Relaxed structures from a DFT study of interstitial H near the interface of SiO2 on the polar faces of 4H-SiC

They can include metastable forms and reference structures, such as a clean host or a free molecule. Learned potentials proposed many of the starting structures, and made any amorphous part.

A periodic cell (C91H9O63Si120, charge -1), relaxed in r2SCAN:
283
Lattice="11.0972 0 0 -0.4268 11.089 0 -0.8096 0.6209 25.9901" pbc="T T T"
C 4.09 4.666 0.544
C 4.979 1.643 0.684
C 0.998 5.3 0.725
C 6.211 6.887 0.671
C 3.149 7.62 0.725
C 8.334 9.066 0.713
C 10.924 0.126 0.774
C 8.011 1.038 0.759
C 1.947 2.392 0.765
C 10.055 3.053 0.799
C 7.077 3.902 0.782
C 5.348 9.823 0.788
C 2.388 10.545 0.765
C 9.219 6.065 0.852
C 0.21 8.309 0.859
Si 3.688 2.935 1.233
Si 2.789 5.839 1.222
Si 5.767 5.15 1.263
Si 7.891 7.344 1.343
Si 4.903 8.084 1.302
Si 7.075 10.328 1.281
Si 1.534 0.668 1.371
Si 6.639 2.19 1.352
Si 0.65 3.58 1.381
Si 8.771 4.32 1.409
Si -0.189 6.592 1.443
Si 1.924 8.832 1.401
Si 10.026 9.525 1.401
Si 4.088 11.053 1.372
Si 9.685 1.367 1.506
C 6.635 2.16 3.249
C 3.656 2.907 3.182
C 5.767 5.127 3.195
C 2.771 5.844 3.172
C 7.911 7.333 3.239
C 4.909 8.077 3.213
C 7.066 10.319 3.208
C 1.514 0.676 3.266
C 9.641 1.393 3.345
C 0.655 3.615 3.271
C 8.769 4.358 3.284
C -0.188 6.577 3.305
C 1.931 8.82 3.28
C 10.033 9.539 3.285
C 4.073 11.041 3.259
Si 5.346 3.402 3.841
Si 2.375 4.127 3.839
Si 4.481 6.347 3.824
Si 6.619 8.576 3.835
Si 6.205 0.439 3.868
Si 3.226 1.19 3.863
Si 0.25 1.901 3.922
Si 8.333 2.638 3.9
Si 10.479 4.849 3.898
Si 7.468 5.605 3.853
Si 1.525 7.079 3.874
Si 9.614 7.814 3.893
Si 3.643 9.312 3.874
Si 0.651 10.043 3.9
Si 8.755 10.76 3.91
C 4.48 6.352 5.74
C 6.615 8.574 5.746
C 6.197 0.427 5.768
C 3.212 1.18 5.774
C 0.229 1.905 5.805
C 8.325 2.639 5.785
C 5.342 3.391 5.754
C 2.368 4.13 5.755
C 10.47 4.857 5.784
C 7.47 5.606 5.755
C 1.516 7.083 5.772
C 9.611 7.817 5.783
C 3.636 9.311 5.776
C 0.646 10.043 5.797
C 8.748 10.765 5.795
Si 1.508 0.68 6.414
Si 9.605 1.404 6.395
Si 6.611 2.148 6.385
Si 3.641 2.901 6.394
Si 0.665 3.636 6.391
Si 8.752 4.371 6.379
Si 5.756 5.121 6.366
Si 2.788 5.852 6.391
Si -0.193 6.587 6.382
Si 7.889 7.337 6.369
Si 4.91 8.074 6.378
Si 1.932 8.809 6.4
Si 10.034 9.542 6.409
Si 7.038 10.286 6.403
Si 4.063 11.034 6.398
C 1.498 0.683 8.307
C 9.596 1.402 8.272
C 6.6 2.138 8.274
C 3.634 2.896 8.299
C 0.661 3.638 8.274
C 8.748 4.369 8.263
C 5.746 5.123 8.257
C 2.778 5.853 8.294
C -0.197 6.593 8.263
C 7.88 7.344 8.252
C 4.906 8.075 8.28
C 1.925 8.809 8.294
C 10.028 9.546 8.298
C 7.032 10.29 8.301
C 4.054 11.031 8.301
Si 9.178 6.126 8.84
Si 7.891 0.929 8.926
Si 4.901 1.662 8.949
Si 1.928 2.413 8.934
Si 10.054 3.119 8.861
Si 7.009 3.869 8.85
Si 4.053 4.62 8.927
Si 1.069 5.358 8.919
Si 6.181 6.842 8.9
Si 3.206 7.578 8.925
Si 0.214 8.312 8.913
Si 8.313 9.057 8.916
Si 5.325 9.795 8.932
Si 2.349 10.535 8.926
Si -0.647 11.278 8.92
C 10.058 3.107 10.724
C 6.993 3.86 10.705
C 9.17 6.131 10.692
C 7.887 0.935 10.841
C 1.918 2.421 10.842
C 4.049 4.621 10.837
C 1.06 5.356 10.831
C 6.176 6.841 10.802
C 3.202 7.582 10.833
C 0.202 8.308 10.807
C 8.305 9.057 10.815
C 5.319 9.795 10.84
C 2.336 10.536 10.817
C -0.658 11.286 10.815
C 4.891 1.661 10.882
Si 8.74 4.366 11.12
Si 1.481 0.687 11.422
Si 5.78 5.105 11.408
Si -0.25 6.574 11.412
Si 7.89 7.311 11.406
Si 1.905 8.813 11.433
Si 10.021 9.555 11.413
Si 9.595 1.438 11.466
Si 6.614 2.175 11.469
Si 3.611 2.911 11.509
Si 0.61 3.633 11.461
Si 2.773 5.858 11.459
Si 4.908 8.072 11.477
Si 7.027 10.292 11.456
Si 4.028 11.008 11.492
C 8.739 4.35 12.845
C 1.478 0.689 13.28
C 5.817 5.093 13.294
C -0.284 6.547 13.318
C 7.903 7.283 13.305
C 1.878 8.809 13.309
C 10.017 9.571 13.285
C 7.019 10.293 13.346
C 9.586 1.465 13.447
C 6.62 2.188 13.41
C 0.565 3.635 13.408
C 2.785 5.873 13.359
C 4.917 8.067 13.423
C 4.016 10.99 13.413
C 3.585 2.93 13.471
Si 7.639 5.45 13.822
Si 8.358 2.891 13.904
Si 10.199 4.804 13.867
Si 4.549 6.311 13.938
Si 1.423 7.084 13.906
Si 9.596 7.829 13.872
Si 0.618 10.058 13.903
Si 8.728 10.792 13.946
Si 6.161 0.436 13.984
Si 3.162 1.157 13.979
Si 0.228 1.887 14.002
Si 5.345 3.425 13.984
Si 2.247 4.207 14.025
Si 6.658 8.539 13.977
Si 3.553 9.226 14.054
C 8.726 4.419 15.17
H 1.266 7.16 15.352
O 9.528 7.968 15.505
O 6.003 0.425 15.597
O 2.951 1.037 15.612
O 5.482 3.64 15.619
O 1.974 4.505 15.626
O 4.753 6.176 15.572
O 6.973 8.58 15.611
O 0.664 10.229 15.551
O 8.725 10.538 15.579
O 0.431 1.681 15.665
O 3.313 8.944 15.672
Si 8.468 9.029 16.146
Si 1.522 0.562 16.243
H 8.709 4.461 16.256
Si 5.131 4.924 16.544
H 10.358 1.799 17.052
Si 2.338 5.138 17.075
O 2.394 6.755 17.116
Si 3.032 8.253 17.133
Si 6.149 0.763 17.157
O 7.381 1.795 17.286
O 3.813 4.574 17.415
O 6.203 5.305 17.682
O 8.7 8.989 17.715
O 1.626 0.43 17.845
O 4.818 1.485 17.751
O 4.476 8.197 17.84
O 9.955 1.554 17.896
O 5.997 10.429 17.894
O 2.034 9.117 18.069
O 1.367 4.526 18.206
Si 8.546 2.163 18.346
O 8.633 3.786 18.477
O 8.857 6.493 18.65
Si 5.51 9.096 18.683
Si 8.319 7.999 18.931
Si 1.435 10.332 18.96
O 6.712 8.087 19.055
Si 4.463 2.24 19.15
O 2.898 2.622 19.259
Si 5.803 5.06 19.278
O 5.396 3.508 19.424
Si 8.62 5.089 19.442
Si 1.741 3.704 19.569
O 0.012 10.009 19.639
O 8.112 1.44 19.726
H 4.76 5.962 19.754
O 4.815 9.589 20.043
O 0.407 2.967 20.122
O 7.164 5.241 20.133
O 2.453 10.663 20.198
O 4.879 1.192 20.297
O 8.981 8.585 20.262
O 9.742 4.885 20.57
O 2.218 4.763 20.702
Si 4.002 10.799 20.726
Si 10.03 9.684 20.802
Si 8.614 1.164 21.235
Si -0.611 3.603 21.234
O 9.213 10.998 21.267
O 9.424 2.492 21.692
O 1.079 6.745 21.994
Si 1.581 5.202 22.143
O -0.33 8.991 22.05
O 7.305 0.919 22.152
O 4.461 10.748 22.28
O 0.296 4.214 22.422
Si 0.035 7.642 22.846
Si 5.628 11.563 23.101
O 9.838 6.705 23.161
O 2.6 4.978 23.318
O 5.343 1.685 23.86
O 8.839 4.405 24.101
O 5.198 6.112 24.22
H 4.669 8.684 24.238
O 9.885 2.049 24.33
O 0.645 8.105 24.269
O 7.003 8.242 24.312
O 8.822 10.433 24.337
O 6.239 10.65 24.276
O 0.145 11.244 24.346
O 2.834 1.455 24.359
O 3.004 7.066 24.38
O 2.458 9.861 24.391
O 4.273 3.865 24.475
Si 3.65 5.443 24.524
Si 9.592 5.816 24.484
Si 4.172 2.322 24.779
Si 5.52 7.615 24.753
Si 7.438 9.722 24.836
Si 2.154 8.305 24.866
Si 1.669 11.203 24.895
Si 9.776 11.647 24.898
Si 8.863 3.09 25.062
O 7.542 2.085 25.348
O -0.061 5.63 25.273
O 8.589 6.678 25.406
H 1.063 3.024 25.658
H 6.284 4.514 25.675
H 4.504 10.455 25.685
H -0.608 8.895 25.756

A periodic cell (C91H9O63Si120, charge -1), relaxed in r2SCAN:
283
Lattice="11.0972 0 0 -0.4268 11.089 0 -0.8096 0.6209 25.9901" pbc="T T T"
H 6.411 8.206 0.133
C 4.019 4.684 0.417
C 6.227 7.191 0.515
C 4.934 1.608 0.606
C 3.163 7.643 0.614
C 7.104 3.885 0.707
C 0.979 5.312 0.727
C 8.32 9.047 0.686
C 10.87 0.133 0.76
C 7.961 1.049 0.75
C 1.939 2.403 0.792
C 10.036 3.058 0.787
C 9.198 6.072 0.814
C 0.191 8.299 0.801
C 5.286 9.85 0.826
C 2.319 10.574 0.756
Si 2.762 5.865 1.142
Si 6.558 2.21 1.342
Si 3.737 2.929 1.292
Si 7.894 7.331 1.343
Si 4.832 8.109 1.348
Si 1.897 8.836 1.336
Si 7.043 10.341 1.273
Si 1.478 0.691 1.38
Si 0.635 3.578 1.384
Si 8.754 4.323 1.379
Si -0.214 6.593 1.433
Si 10.003 9.525 1.369
Si 4.026 11.073 1.366
Si 9.636 1.374 1.494
Si 5.571 4.55 1.49
C 2.755 5.838 3.119
C 6.612 2.135 3.242
C 3.573 2.878 3.224
C 7.877 7.322 3.223
C 4.871 8.072 3.22
C 1.905 8.807 3.23
C 7.037 10.307 3.195
C 1.465 0.663 3.266
C 9.607 1.391 3.333
C 0.612 3.615 3.267
C 8.729 4.358 3.258
C 5.735 5.148 3.256
C -0.22 6.575 3.288
C 10.001 9.526 3.256
C 4.027 11.048 3.254
Si 5.297 3.376 3.775
Si 2.333 4.117 3.834
Si 4.447 6.344 3.828
Si 1.502 7.069 3.843
Si 6.59 8.569 3.827
Si 6.175 0.43 3.86
Si 3.168 1.179 3.88
Si 0.213 1.898 3.917
Si 8.295 2.627 3.887
Si 10.439 4.843 3.885
Si 7.436 5.603 3.85
Si 9.583 7.809 3.878
Si 3.604 9.316 3.863
Si 0.617 10.028 3.876
Si 8.726 10.755 3.894
C 5.31 3.366 5.74
C 4.447 6.34 5.738
C 1.491 7.072 5.748
C 6.588 8.559 5.736
C 6.167 0.41 5.761
C 3.178 1.16 5.784
C 0.2 1.895 5.8
C 8.296 2.631 5.776
C 2.338 4.128 5.751
C 10.44 4.848 5.772
C 7.444 5.593 5.75
C 9.581 7.806 5.768
C 3.605 9.299 5.764
C 0.618 10.026 5.779
C 8.722 10.753 5.782
Si 5.725 5.094 6.348
Si 1.478 0.665 6.409
Si 9.576 1.396 6.386
Si 6.577 2.138 6.372
Si 3.617 2.889 6.382
Si 0.638 3.628 6.383
Si 8.725 4.359 6.373
Si 2.759 5.842 6.387
Si -0.219 6.576 6.367
Si 7.861 7.322 6.361
Si 4.882 8.06 6.37
Si 1.905 8.795 6.388
Si 10.007 9.53 6.397
Si 7.012 10.274 6.392
Si 4.035 11.021 6.396
C 5.724 5.108 8.247
C 7.86 7.331 8.245
C 1.473 0.667 8.304
C 9.574 1.389 8.266
C 6.58 2.123 8.268
C 3.609 2.883 8.295
C 0.639 3.627 8.268
C 8.729 4.356 8.259
C 2.755 5.842 8.292
C -0.216 6.581 8.252
C 4.884 8.062 8.273
C 1.904 8.796 8.286
C 10.008 9.533 8.289
C 7.012 10.276 8.293
C 4.033 11.017 8.299
Si 6.988 3.855 8.841
Si 9.159 6.112 8.832
Si 7.871 0.916 8.918
Si 4.88 1.651 8.942
Si 1.907 2.4 8.929
Si 10.035 3.105 8.857
Si 4.032 4.606 8.92
Si 1.049 5.345 8.915
Si 6.161 6.827 8.89
Si 3.186 7.565 8.921
Si 0.195 8.3 8.905
Si 8.293 9.043 8.908
Si 5.307 9.781 8.927
Si 2.328 10.521 8.922
Si -0.668 11.264 8.914
C 10.046 3.093 10.723
C 6.981 3.847 10.699
C 9.158 6.118 10.687
C 7.874 0.92 10.837
C 1.903 2.407 10.842
C 4.034 4.608 10.835
C 1.047 5.341 10.831
C 6.162 6.827 10.795
C 3.189 7.567 10.833
C 0.19 8.294 10.802
C 8.292 9.043 10.809
C 5.307 9.781 10.837
C 2.323 10.522 10.815
C -0.673 11.272 10.812
C 4.877 1.648 10.879
Si 8.727 4.353 11.114
Si 1.468 0.673 11.42
Si 5.767 5.09 11.4
Si -0.262 6.56 11.408
Si 7.878 7.297 11.399
Si 1.893 8.798 11.43
Si 10.009 9.541 11.408
Si 9.582 1.423 11.462
Si 6.602 2.162 11.459
Si 3.597 2.899 11.506
Si 0.599 3.619 11.465
Si 2.76 5.843 11.462
Si 4.898 8.058 11.472
Si 7.017 10.277 11.451
Si 4.018 10.996 11.487
C 8.733 4.337 12.841
C 1.472 0.675 13.282
C 5.81 5.078 13.286
C -0.29 6.532 13.315
C 7.896 7.269 13.301
C 1.873 8.794 13.308
C 10.012 9.556 13.283
C 7.016 10.277 13.344
C 9.58 1.45 13.448
C 6.615 2.174 13.399
C 0.56 3.623 13.423
C 2.778 5.857 13.372
C 4.914 8.052 13.421
C 4.015 10.978 13.414
C 3.578 2.918 13.475
Si 7.631 5.436 13.815
Si 8.351 2.877 13.898
Si 10.19 4.791 13.867
Si 4.548 6.296 13.937
Si 1.416 7.07 13.91
Si 9.591 7.813 13.865
Si 0.613 10.043 13.902
Si 8.724 10.776 13.947
Si 6.163 0.425 13.977
Si 3.159 1.145 13.975
Si 0.221 1.872 14.008
Si 5.342 3.41 13.976
Si 2.243 4.192 14.05
Si 6.657 8.524 13.978
Si 3.552 9.214 14.045
C 8.714 4.405 15.167
H 1.257 7.144 15.357
O 9.532 7.946 15.499
O 6.046 0.428 15.595
O 2.955 1.025 15.61
O 5.5 3.62 15.613
O 4.78 6.16 15.57
O 6.981 8.562 15.615
O 0.667 10.21 15.551
O 8.728 10.519 15.582
O 0.426 1.659 15.673
O 1.99 4.477 15.668
O 3.322 8.94 15.666
Si 8.479 9.008 16.148
Si 1.529 0.544 16.238
H 8.694 4.446 16.253
Si 5.175 4.91 16.537
H 10.387 1.744 17.106
Si 2.387 5.127 17.106
O 2.433 6.744 17.112
Si 3.074 8.239 17.124
Si 6.211 0.74 17.156
O 7.436 1.779 17.322
O 3.868 4.566 17.427
O 6.264 5.279 17.668
O 8.745 8.957 17.717
O 4.874 1.443 17.761
O 4.537 8.168 17.796
O 1.223 11.501 17.839
O 6.075 10.397 17.873
O 10 1.521 17.965
O 2.089 9.102 18.079
O 1.475 4.564 18.316
Si 8.591 2.148 18.394
O 8.708 3.771 18.518
Si 5.569 9.062 18.647
O 8.936 6.476 18.702
Si 8.382 7.983 18.951
Si 1.473 10.321 18.953
O 6.77 8.062 19.061
Si 4.54 2.207 19.157
O 2.977 2.593 19.273
Si 5.871 5.032 19.264
O 5.475 3.477 19.417
Si 8.692 5.071 19.489
Si 1.862 3.694 19.645
O 0.053 10.009 19.646
H 4.822 5.928 19.739
O 8.137 1.451 19.784
O 4.836 9.554 19.984
O 7.218 5.223 20.143
O 0.511 2.986 20.191
O 2.494 10.662 20.186
O 4.949 1.161 20.309
O 9.043 8.579 20.284
O 9.794 4.863 20.641
Si 4.048 10.76 20.693
O 2.418 4.66 20.846
Si 10.085 9.689 20.822
Si 8.654 1.162 21.286
Si -0.523 3.598 21.298
O 9.245 10.986 21.296
O 9.511 2.473 21.724
O 1.032 6.704 21.73
O -0.232 9.031 22.076
O 7.342 0.915 22.215
Si 1.648 5.259 22.154
O 4.522 10.653 22.235
O 0.413 4.221 22.482
Si 0.193 7.639 22.758
Si 5.616 11.519 23.09
O 9.964 6.799 23.199
O 2.553 5.528 23.454
O 5.214 1.582 23.814
O 1.151 7.92 24.033
O 8.838 4.467 24.101
O 4.093 3.707 24.201
O 5.108 5.975 24.241
O 3.929 8.164 24.187
O 6.717 8.255 24.155
O 2.612 1.585 24.326
O 9.784 2.052 24.311
O 2.395 10.12 24.334
O 8.717 10.407 24.301
O 6.154 10.648 24.328
O 0.006 11.235 24.33
Si 9.589 5.885 24.477
Si 3.686 5.196 24.58
Si 4.059 2.211 24.741
Si 5.345 7.504 24.698
Si 2.458 8.56 24.748
Si 7.345 9.666 24.803
Si 1.507 11.329 24.904
Si 9.645 11.646 24.888
Si 8.808 3.128 25.057
O 7.469 2.129 25.33
O -0.093 5.681 25.284
O 8.55 6.782 25.352
H 6.301 4.574 25.609
H 1.061 3.038 25.685
H -0.638 8.872 25.696
H 4.422 10.479 25.722

A periodic cell (C91H9O63Si120, charge +1), relaxed in r2SCAN:
283
Lattice="11.0972 0 0 -0.4268 11.089 0 -0.8096 0.6209 25.9901" pbc="T T T"
H 2.599 6.904 0.011
C 4.074 4.631 0.51
C 3.164 7.732 0.509
C 4.942 1.637 0.64
C 10.855 0.118 0.747
C 7.962 1.048 0.714
C 0.975 5.299 0.744
C 6.17 6.862 0.671
C 8.279 9.036 0.683
C 2.32 10.593 0.727
C 1.886 2.395 0.758
C 10.014 3.057 0.775
C 7.041 3.895 0.761
C 9.198 6.072 0.802
C 0.18 8.291 0.778
C 5.296 9.81 0.764
Si 3.633 2.873 1.243
Si 6.605 2.181 1.341
Si 5.76 5.132 1.29
Si 2.745 5.667 1.294
Si 7.869 7.33 1.338
Si 4.915 8.072 1.309
Si 1.863 8.875 1.314
Si 7.036 10.326 1.257
Si 1.454 0.676 1.374
Si 0.594 3.565 1.394
Si 8.744 4.324 1.382
Si -0.224 6.596 1.442
Si 9.98 9.509 1.365
Si 4.038 11.049 1.353
Si 9.632 1.367 1.482
C 1.471 0.672 3.249
C 6.6 2.155 3.224
C 3.624 2.897 3.161
C 5.737 5.114 3.184
C 2.759 5.841 3.151
C 7.879 7.322 3.218
C 4.871 8.065 3.184
C 1.909 8.81 3.199
C 10.002 9.525 3.244
C 7.035 10.315 3.174
C 4.038 11.038 3.226
C 9.603 1.39 3.316
C 0.62 3.61 3.263
C 8.741 4.36 3.252
C -0.218 6.577 3.285
Si 5.318 3.387 3.842
Si 2.338 4.103 3.845
Si 4.471 6.342 3.832
Si 6.595 8.575 3.823
Si 6.175 0.432 3.854
Si 3.187 1.175 3.857
Si 0.208 1.893 3.921
Si 8.303 2.636 3.886
Si 10.445 4.847 3.895
Si 7.447 5.597 3.852
Si 1.49 7.087 3.853
Si 9.582 7.812 3.886
Si 3.609 9.311 3.852
Si 0.618 10.032 3.873
Si 8.727 10.754 3.891
C 6.173 0.421 5.743
C 5.317 3.384 5.737
C 2.346 4.127 5.737
C 7.446 5.599 5.737
C 4.459 6.346 5.722
C 1.498 7.079 5.738
C 6.59 8.568 5.72
C 3.61 9.305 5.743
C 3.187 1.175 5.753
C 0.203 1.899 5.789
C 8.301 2.635 5.762
C 10.446 4.854 5.766
C 9.586 7.812 5.762
C 0.625 10.031 5.762
C 8.726 10.758 5.768
Si 1.484 0.671 6.404
Si 9.58 1.398 6.388
Si 6.59 2.14 6.378
Si 3.619 2.893 6.391
Si 0.638 3.63 6.387
Si 8.73 4.364 6.375
Si 5.736 5.113 6.364
Si 2.766 5.849 6.385
Si -0.215 6.583 6.373
Si 7.866 7.331 6.361
Si 4.888 8.072 6.37
Si 1.912 8.804 6.389
Si 10.013 9.536 6.398
Si 7.017 10.281 6.392
Si 4.041 11.028 6.388
C 8.733 4.363 8.246
C 5.73 5.117 8.241
C -0.209 6.588 8.243
C 7.864 7.339 8.232
C 1.482 0.675 8.287
C 9.579 1.397 8.255
C 6.584 2.132 8.256
C 3.617 2.891 8.283
C 0.646 3.634 8.258
C 2.762 5.848 8.275
C 4.889 8.07 8.26
C 1.911 8.803 8.273
C 10.014 9.542 8.277
C 7.017 10.285 8.279
C 4.038 11.025 8.28
Si 6.996 3.863 8.842
Si 9.165 6.121 8.83
Si 7.877 0.923 8.918
Si 4.886 1.657 8.942
Si 1.912 2.406 8.928
Si 10.041 3.112 8.856
Si 4.037 4.614 8.921
Si 1.055 5.353 8.915
Si 6.167 6.838 8.892
Si 3.192 7.573 8.919
Si 0.201 8.308 8.904
Si 8.299 9.052 8.905
Si 5.312 9.79 8.923
Si 2.335 10.529 8.918
Si -0.662 11.272 8.912
C 10.053 3.102 10.713
C 6.987 3.855 10.69
C 9.164 6.127 10.677
C 7.88 0.929 10.825
C 1.91 2.416 10.83
C 4.04 4.617 10.824
C 1.054 5.35 10.821
C 6.168 6.837 10.786
C 3.195 7.575 10.822
C 0.196 8.303 10.791
C 8.298 9.052 10.797
C 5.312 9.79 10.824
C 2.329 10.531 10.802
C -0.666 11.281 10.8
C 4.882 1.657 10.866
Si 8.734 4.362 11.112
Si 1.474 0.682 11.415
Si 5.773 5.1 11.398
Si -0.256 6.569 11.406
Si 7.884 7.306 11.397
Si 1.898 8.806 11.425
Si 10.016 9.55 11.404
Si 7.022 10.286 11.446
Si 9.589 1.433 11.46
Si 6.608 2.17 11.457
Si 3.603 2.908 11.505
Si 0.606 3.629 11.464
Si 2.766 5.851 11.462
Si 4.904 8.067 11.47
Si 4.024 11.004 11.483
C 8.74 4.347 12.835
C 1.478 0.685 13.27
C 5.817 5.088 13.277
C -0.284 6.542 13.306
C 7.902 7.279 13.293
C 1.879 8.804 13.298
C 10.018 9.566 13.272
C 7.022 10.287 13.333
C 9.586 1.46 13.435
C 6.621 2.183 13.388
C 0.567 3.633 13.415
C 2.784 5.866 13.366
C 4.92 8.062 13.411
C 4.021 10.987 13.401
C 3.585 2.928 13.464
Si 7.637 5.446 13.81
Si 8.357 2.886 13.893
Si 10.197 4.801 13.863
Si 4.555 6.305 13.933
Si 1.422 7.081 13.906
Si 9.597 7.823 13.86
Si 0.62 10.053 13.895
Si 8.731 10.786 13.938
Si 6.17 0.434 13.969
Si 3.166 1.155 13.966
Si 0.227 1.882 14
Si 5.349 3.419 13.97
Si 6.663 8.535 13.974
Si 3.557 9.223 14.038
Si 2.248 4.202 14.051
C 8.72 4.414 15.16
H 1.261 7.156 15.353
O 9.539 7.959 15.491
O 0.675 10.223 15.541
O 6.051 0.438 15.584
O 2.964 1.038 15.597
O 5.509 3.628 15.603
O 4.789 6.168 15.563
O 6.989 8.576 15.607
O 8.735 10.534 15.571
O 0.432 1.67 15.661
O 1.994 4.485 15.668
O 3.325 8.948 15.654
Si 8.488 9.023 16.141
Si 1.538 0.558 16.226
H 8.7 4.455 16.246
Si 5.184 4.917 16.53
Si 6.22 0.753 17.145
H 10.4 1.747 17.103
Si 2.398 5.136 17.107
O 2.439 6.753 17.105
Si 3.079 8.248 17.113
O 7.445 1.794 17.306
O 3.878 4.571 17.42
O 6.275 5.284 17.659
O 8.757 8.978 17.709
O 1.662 0.433 17.827
O 4.885 1.459 17.752
O 4.545 8.178 17.778
O 6.083 10.412 17.865
O 10.01 1.531 17.963
O 2.095 9.114 18.067
O 1.499 4.584 18.337
Si 8.599 2.162 18.376
O 8.724 3.784 18.512
Si 5.58 9.068 18.626
O 8.952 6.493 18.692
Si 8.391 7.997 18.936
Si 1.48 10.337 18.932
O 6.78 8.071 19.046
Si 4.557 2.221 19.148
O 2.991 2.596 19.285
Si 5.881 5.047 19.255
O 5.484 3.491 19.424
Si 8.699 5.088 19.473
O 0.054 10.04 19.624
Si 1.881 3.697 19.652
H 4.832 5.944 19.729
O 8.139 1.469 19.771
O 4.845 9.552 19.968
O 7.228 5.24 20.135
O 0.523 2.999 20.203
O 2.498 10.671 20.174
O 4.968 1.167 20.298
O 9.049 8.595 20.276
O 9.799 4.886 20.637
Si 4.056 10.765 20.656
Si 10.084 9.719 20.788
O 2.438 4.639 20.887
Si 8.655 1.183 21.266
Si -0.529 3.614 21.283
O 9.241 11.003 21.301
O 9.507 2.492 21.727
O 1.09 6.716 21.739
O -0.211 9.063 22.044
O 7.343 0.948 22.214
Si 1.645 5.246 22.164
O 4.525 10.653 22.21
O 0.389 4.242 22.493
Si 0.244 7.687 22.713
Si 5.616 11.518 23.051
O 10.045 6.845 23.232
O 2.506 5.49 23.525
O 5.184 1.536 23.836
O 1.254 8.035 23.961
O 8.881 4.49 24.1
O 4.208 3.74 24.246
O 4.034 8.323 24.212
O 2.46 10.305 24.241
O 9.78 2.055 24.311
O 5.04 6.052 24.285
O 6.735 8.245 24.267
O 8.725 10.393 24.318
O 6.165 10.65 24.294
O 0.007 11.263 24.31
O 2.576 1.727 24.383
Si 9.644 5.902 24.471
Si 3.679 5.191 24.593
Si 2.544 8.755 24.599
Si 4.083 2.239 24.746
Si 5.359 7.552 24.79
Si 7.337 9.687 24.817
Si 1.496 11.427 24.876
Si 9.638 11.646 24.87
Si 8.808 3.142 25.031
O 7.45 2.159 25.307
O -0.033 5.709 25.301
O 8.594 6.78 25.352
H 0.993 3.036 25.654
H 6.261 4.502 25.656
H -0.666 8.866 25.673
H 4.476 10.463 25.662
